Relaxed surfaces of TaHfPt4 (Amm2)

Miller indices refer to the conventional cell with roughly a = 4.8 Å, b = 8.5 Å, c = 4.9 Å. A slab's termination, or an adsorbate's site, needn't be the most stable one. Unless it was free, the lattice is the bulk crystal's, which may come from another functional.

A (100) slab (3 Hf, 12 Pt and 3 Ta atoms), relaxed in r2SCAN with the first 6 atoms held:
18
Lattice="4.8519 0 0 2.4259 4.2694 0 0 0 27.0019" pbc="T T F"
Ta 3.703 0 12.301
Pt 1.371 1.395 12.301
Pt 3.797 2.875 12.301
Hf 1.114 0 14.701
Pt 3.498 1.362 14.701
Pt 5.924 2.907 14.701
Pt 1.182 1.37 7.533
Pt 3.608 2.9 7.533
Ta 3.605 0 7.622
Hf 1.142 0 9.895
Pt 3.546 1.354 9.874
Pt 5.972 2.915 9.874
Ta 3.661 0 17.103
Pt 1.275 1.373 17.123
Pt 3.701 2.897 17.123
Pt 3.629 1.347 19.428
Pt 6.055 2.922 19.428
Hf 1.202 0 19.472

A (001) slab (5 Hf, 20 Pt and 5 Ta atoms), relaxed in r2SCAN with the first 6 atoms held:
30
Lattice="4.8007 0 0 0 8.5389 0 0 0 25.0026" pbc="T T F"
Pt 2.4 1.362 12.352
Hf 2.4 4.269 12.394
Pt 2.4 7.176 12.352
Ta 0 0 12.557
Pt 0 2.875 12.651
Pt 0 5.664 12.651
Pt 2.4 1.337 7.585
Hf 2.4 4.269 7.592
Pt 2.4 7.202 7.585
Pt 0 2.869 7.843
Pt 0 5.669 7.843
Ta 0 0 7.852
Pt 2.4 2.919 9.918
Pt 2.4 5.62 9.918
Hf 2.4 0 9.986
Ta 0 4.269 10.105
Pt 0 1.383 10.19
Pt 0 7.156 10.19
Hf 2.4 0 14.872
Pt 2.4 2.915 14.874
Pt 2.4 5.624 14.874
Pt 0 1.366 15
Ta 0 4.269 14.973
Pt 0 7.173 15
Ta 0 0 17.231
Pt 2.4 1.345 17.263
Pt 0 2.899 17.283
Hf 2.4 4.269 17.272
Pt 0 5.64 17.283
Pt 2.4 7.194 17.263

A (011) slab (4 Hf, 16 Pt and 4 Ta atoms), relaxed in r2SCAN with the first 10 atoms held:
24
Lattice="4.8007 0 0 0 4.9105 0 0 0 30.8667" pbc="T T F"
Hf 2.4 0.55 12.184
Pt 0 4.375 13.096
Pt 2.4 2.913 13.584
Ta 0 1.83 14.435
Pt 2.4 0.544 14.93
Pt 0 4.287 15.937
Hf 2.4 2.947 16.402
Pt 0 1.862 17.315
Pt 2.4 0.399 17.802
Ta 0 4.226 18.654
Pt 0 4.406 7.658
Hf 2.4 3.059 8.051
Pt 0 1.962 8.933
Pt 2.4 0.538 9.271
Ta 0 4.348 10.227
Pt 2.4 3.074 10.694
Pt 0 1.881 11.735
Pt 2.4 2.981 19.233
Pt 0 1.733 20.105
Hf 2.4 0.47 20.631
Pt 0 4.194 21.526
Pt 2.4 2.882 22.374
Ta 0 1.703 22.662
Pt 2.4 0.421 23.226

A (010) slab (4 Hf, 16 Pt and 4 Ta atoms), relaxed in r2SCAN:
24
Lattice="4.8007 0 0 0 4.8519 0 0 0 30.5976" pbc="T T F"
Pt 2.4 3.549 7.516
Pt 0 1.372 7.554
Hf 2.4 1.145 8.879
Ta 0 3.671 8.978
Pt 0 1.33 10.32
Pt 2.4 3.53 10.261
Pt 2.4 1.095 11.782
Pt 0 3.755 11.759
Ta 0 1.262 13.173
Hf 2.4 3.55 13.166
Pt 2.4 1.084 14.52
Pt 0 3.767 14.55
Pt 0 1.341 16.048
Pt 2.4 3.51 16.077
Hf 2.4 1.124 17.432
Ta 0 3.688 17.425
Pt 0 1.329 18.838
Pt 2.4 3.521 18.815
Pt 2.4 1.104 20.336
Pt 0 3.756 20.278
Ta 0 1.245 21.62
Hf 2.4 3.571 21.719
Pt 0 3.798 23.044
Pt 2.4 1.123 23.081
